Relaxed structures from a DFT study of these cases:
- Mo (Im-3m)
- pseudomorphic Mo on Pd(111)

They can include metastable forms and reference structures, such as a clean host or a free molecule. Learned potentials proposed many of the starting structures, and made any amorphous part.

Whole layers (MoPd8, net moment 2.7 μB), relaxed in r2SCAN+rVV10 with the first 2 atoms held:
9
Lattice="2.7509 0 0 1.3755 2.3824 0 0 0 37.7" pbc="T T F"
Pd 1.375 0.794 2
Pd 2.751 1.588 4.246
Pd 2.75 0.001 6.485
Pd 1.373 0.795 8.733
Pd 2.748 1.59 10.981
Pd 2.746 0.003 13.234
Pd 1.37 0.797 15.506
Pd 2.745 1.592 17.805
Mo 2.744 0.004 19.958

Whole layers (MoPd8, net moment 2.7 μB), relaxed in r2SCAN+rVV10 with the first 2 atoms held:
9
Lattice="2.7509 0 0 1.3755 2.3824 0 0 0 37.7" pbc="T T F"
Pd 1.375 0.794 2
Pd 2.751 1.588 4.246
Pd 1.376 2.382 6.486
Pd 1.376 0.794 8.735
Pd 2.752 1.588 10.983
Pd 1.376 2.381 13.236
Pd 1.377 0.793 15.506
Pd 2.752 1.587 17.803
Mo 1.377 0.793 19.957

Whole layers (MoPd8), relaxed in PBEsol with the first 2 atoms held:
9
Lattice="2.7403 0 0 1.3701 2.3732 0 0 0 37.5545" pbc="T T F"
Pd 1.37 0.791 1.992
Pd 2.74 1.582 4.23
Pd 2.74 0 6.459
Pd 1.369 0.792 8.693
Pd 2.738 1.583 10.928
Pd 2.738 0.002 13.172
Pd 1.367 0.793 15.43
Pd 2.737 1.584 17.719
Mo 2.737 0.002 19.862

Whole layers (MoPd8, net moment 0.4 μB), relaxed in rev-vdW-DF2 with the first 2 atoms held:
9
Lattice="2.769 0 0 1.3845 2.3981 0 0 0 37.9481" pbc="T T F"
Pd 1.385 0.799 2.013
Pd 2.769 1.599 4.274
Pd 1.385 2.398 6.526
Pd 1.385 0.799 8.785
Pd 2.77 1.598 11.043
Pd 1.386 2.397 13.31
Pd 1.386 0.799 15.593
Pd 2.771 1.598 17.905
Mo 1.386 2.397 20.061

Whole layers (MoPd8, net moment 1.9 μB), relaxed in RPBE with the first 2 atoms held:
9
Lattice="2.8144 0 0 1.4072 2.4373 0 0 0 38.5694" pbc="T T F"
Pd 1.407 0.812 2.046
Pd 2.814 1.625 4.344
Pd 2.813 0.001 6.632
Pd 1.404 0.814 8.93
Pd 2.811 1.627 11.227
Pd 2.809 0.003 13.532
Pd 1.401 0.816 15.855
Pd 2.807 1.629 18.21
Mo 2.806 0.005 20.372

Whole layers (Mo2Pd8, net moment 2.8 μB), relaxed in r2SCAN+rVV10 with the first 2 atoms held:
10
Lattice="2.7509 0 0 1.3755 2.3824 0 0 0 37.7" pbc="T T F"
Pd 1.375 0.794 2
Pd 2.751 1.588 4.246
Pd 1.384 2.382 6.486
Pd 1.392 0.793 8.734
Pd 2.775 1.587 10.983
Pd 1.407 2.376 13.235
Pd 1.416 0.787 15.502
Pd 2.799 1.581 17.801
Mo 0.039 0.016 20.008
Mo 2.553 1.086 22.313

Whole layers (Mo2Pd8), relaxed in PBEsol with the first 2 atoms held:
10
Lattice="2.7403 0 0 1.3701 2.3732 0 0 0 37.5545" pbc="T T F"
Pd 1.37 0.791 1.992
Pd 2.74 1.582 4.23
Pd 0.001 0 6.46
Pd 1.371 0.79 8.693
Pd 2.742 1.581 10.928
Pd 1.372 2.37 13.17
Pd 1.372 0.789 15.423
Pd 2.743 1.572 17.711
Mo 2.743 0.009 19.905
Mo 2.732 1.144 22.212

Whole layers (Mo2Pd8, net moment 0.3 μB), relaxed in rev-vdW-DF2 with the first 2 atoms held:
10
Lattice="2.769 0 0 1.3845 2.3981 0 0 0 37.9481" pbc="T T F"
Pd 1.385 0.799 2.013
Pd 2.769 1.599 4.274
Pd 0.001 0 6.527
Pd 1.386 0.798 8.784
Pd 2.771 1.597 11.043
Pd 1.388 2.394 13.307
Pd 1.389 0.795 15.584
Pd 2.775 1.59 17.896
Mo 2.769 0.016 20.107
Mo 2.623 1.12 22.407

Whole layers (Mo2Pd8, net moment 2 μB), relaxed in RPBE with the first 2 atoms held:
10
Lattice="2.8144 0 0 1.4072 2.4373 0 0 0 38.5694" pbc="T T F"
Pd 1.407 0.812 2.046
Pd 2.814 1.625 4.344
Pd 2.814 0.001 6.633
Pd 1.406 0.814 8.93
Pd 2.812 1.627 11.228
Pd 1.406 2.436 13.531
Pd 1.407 0.811 15.847
Pd 2.815 1.63 18.202
Mo 2.79 0.039 20.435
Mo 2.392 1.068 22.698

Whole layers (Mo2Pd8, net moment 2.8 μB), relaxed in r2SCAN+rVV10 with the first 2 atoms held:
10
Lattice="2.7509 0 0 1.3755 2.3824 0 0 0 37.7" pbc="T T F"
Pd 1.375 0.794 2
Pd 2.751 1.588 4.246
Pd 0 0 6.486
Pd 1.376 0.793 8.734
Pd 2.751 1.587 10.983
Pd 1.376 2.377 13.235
Pd 1.376 0.788 15.502
Pd 2.751 1.578 17.802
Mo 2.751 0.008 20.006
Mo 2.737 1.11 22.32

Whole layers (Mo2Pd8, net moment 2.8 μB), relaxed in r2SCAN+rVV10 with the first 2 atoms held:
10
Lattice="2.7509 0 0 1.3755 2.3824 0 0 0 37.7" pbc="T T F"
Pd 1.375 0.794 2
Pd 2.751 1.588 4.246
Pd 4.123 2.382 6.486
Pd 1.368 0.792 8.734
Pd 2.74 1.586 10.983
Pd 4.112 2.376 13.235
Pd 1.358 0.786 15.501
Pd 2.734 1.583 17.8
Mo 2.721 0.02 20.008
Mo 2.439 1.076 22.31

Whole layers (Mo3Pd8, net moment 2.8 μB), relaxed in r2SCAN+rVV10 with the first 2 atoms held:
11
Lattice="2.7509 0 0 1.3755 2.3824 0 0 0 37.7" pbc="T T F"
Pd 1.375 0.794 2
Pd 2.751 1.588 4.246
Pd 0.001 0 6.486
Pd 1.377 0.795 8.735
Pd 2.754 1.59 10.983
Pd 0.004 0.001 13.236
Pd 1.383 0.796 15.504
Pd 2.763 1.592 17.809
Mo 0.021 0.023 20
Mo 2.443 1.184 22.393
Mo 3.526 1.353 24.69

Whole layers (Mo3Pd8, net moment 2.8 μB), relaxed in r2SCAN+rVV10 with the first 2 atoms held:
11
Lattice="2.7509 0 0 1.3755 2.3824 0 0 0 37.7" pbc="T T F"
Pd 1.375 0.794 2
Pd 2.751 1.588 4.246
Pd 2.749 0.002 6.486
Pd 1.372 0.798 8.734
Pd 2.745 1.594 10.982
Pd 2.742 0.008 13.236
Pd 1.366 0.805 15.503
Pd 2.742 1.602 17.808
Mo 0.012 0.012 19.999
Mo 2.228 1.528 22.392
Mo 2.916 2.38 24.69

Whole layers (Mo3Pd8), relaxed in PBEsol with the first 2 atoms held:
11
Lattice="2.7403 0 0 1.3701 2.3732 0 0 0 37.5545" pbc="T T F"
Pd 1.37 0.791 1.992
Pd 2.74 1.582 4.23
Pd 2.739 0.001 6.459
Pd 1.368 0.792 8.693
Pd 2.737 1.583 10.927
Pd 4.106 2.372 13.17
Pd 1.367 0.791 15.423
Pd 2.739 1.584 17.717
Mo 2.745 0.019 19.896
Mo 2.424 1.223 22.278
Mo 3.505 1.451 24.564

Whole layers (Mo3Pd8, net moment 0.3 μB), relaxed in rev-vdW-DF2 with the first 2 atoms held:
11
Lattice="2.769 0 0 1.3845 2.3981 0 0 0 37.9481" pbc="T T F"
Pd 1.385 0.799 2.013
Pd 2.769 1.599 4.274
Pd 1.385 2.398 6.527
Pd 1.386 0.798 8.784
Pd 2.771 1.597 11.043
Pd 1.387 2.394 13.31
Pd 1.389 0.795 15.588
Pd 2.778 1.597 17.905
Mo 0.016 0.017 20.099
Mo 2.46 1.216 22.486
Mo 3.541 1.431 24.774

Whole layers (Mo3Pd8, net moment 2 μB), relaxed in RPBE with the first 2 atoms held:
11
Lattice="2.8144 0 0 1.4072 2.4373 0 0 0 38.5694" pbc="T T F"
Pd 1.407 0.812 2.046
Pd 2.814 1.625 4.344
Pd 0 0 6.633
Pd 1.407 0.812 8.93
Pd 2.815 1.624 11.227
Pd 1.407 2.435 13.532
Pd 1.409 0.811 15.849
Pd 2.82 1.625 18.21
Mo 0.013 0.021 20.418
Mo 2.489 1.223 22.807
Mo 3.591 1.41 25.074

Whole layers (MoPd8, net moment 2.4 μB), relaxed in r2SCAN+rVV10 with the first 2 atoms held:
9
Lattice="2.7509 0 0 1.3755 2.3824 0 0 0 37.7" pbc="T T F"
Pd 1.375 0.794 2
Pd 2.751 1.588 4.246
Pd 2.751 0 6.485
Pd 1.374 0.795 8.732
Pd 2.749 1.589 10.984
Pd 2.748 0.001 13.254
Pd 1.372 0.796 15.55
Mo 2.748 1.59 17.747
Pd 2.748 0.002 19.951

Whole layers (MoPd8, net moment 2.4 μB), relaxed in r2SCAN+rVV10 with the first 2 atoms held:
9
Lattice="2.7509 0 0 1.3755 2.3824 0 0 0 37.7" pbc="T T F"
Pd 1.375 0.794 2
Pd 2.751 1.588 4.246
Pd 2.751 0 6.485
Pd 1.375 0.794 8.733
Pd 2.749 1.589 10.984
Pd 2.749 0.001 13.253
Pd 1.373 0.795 15.553
Mo 2.748 1.589 17.73
Pd 1.373 0.795 19.909

Whole layers (MoPd8), relaxed in PBEsol with the first 2 atoms held:
9
Lattice="2.7403 0 0 1.3701 2.3732 0 0 0 37.5545" pbc="T T F"
Pd 1.37 0.791 1.992
Pd 2.74 1.582 4.23
Pd 0 0 6.458
Pd 1.37 0.791 8.693
Pd 2.74 1.582 10.933
Pd 2.739 0 13.188
Pd 1.369 0.791 15.478
Mo 2.739 1.583 17.645
Pd 1.369 0.791 19.813

Whole layers (MoPd8, net moment 0.1 μB), relaxed in rev-vdW-DF2 with the first 2 atoms held:
9
Lattice="2.769 0 0 1.3845 2.3981 0 0 0 37.9481" pbc="T T F"
Pd 1.385 0.799 2.013
Pd 2.769 1.599 4.274
Pd 0 0 6.526
Pd 1.385 0.799 8.784
Pd 2.769 1.599 11.047
Pd 0 0 13.326
Pd 1.385 0.799 15.64
Mo 2.769 1.599 17.819
Pd 1.385 0.799 19.999

Whole layers (MoPd8, net moment 1.7 μB), relaxed in RPBE with the first 2 atoms held:
9
Lattice="2.8144 0 0 1.4072 2.4373 0 0 0 38.5694" pbc="T T F"
Pd 1.407 0.812 2.046
Pd 2.814 1.625 4.344
Pd 0 0 6.631
Pd 1.407 0.812 8.928
Pd 2.814 1.625 11.229
Pd 2.814 0 13.549
Pd 1.407 0.813 15.908
Mo 2.814 1.625 18.099
Pd 1.407 0.812 20.291
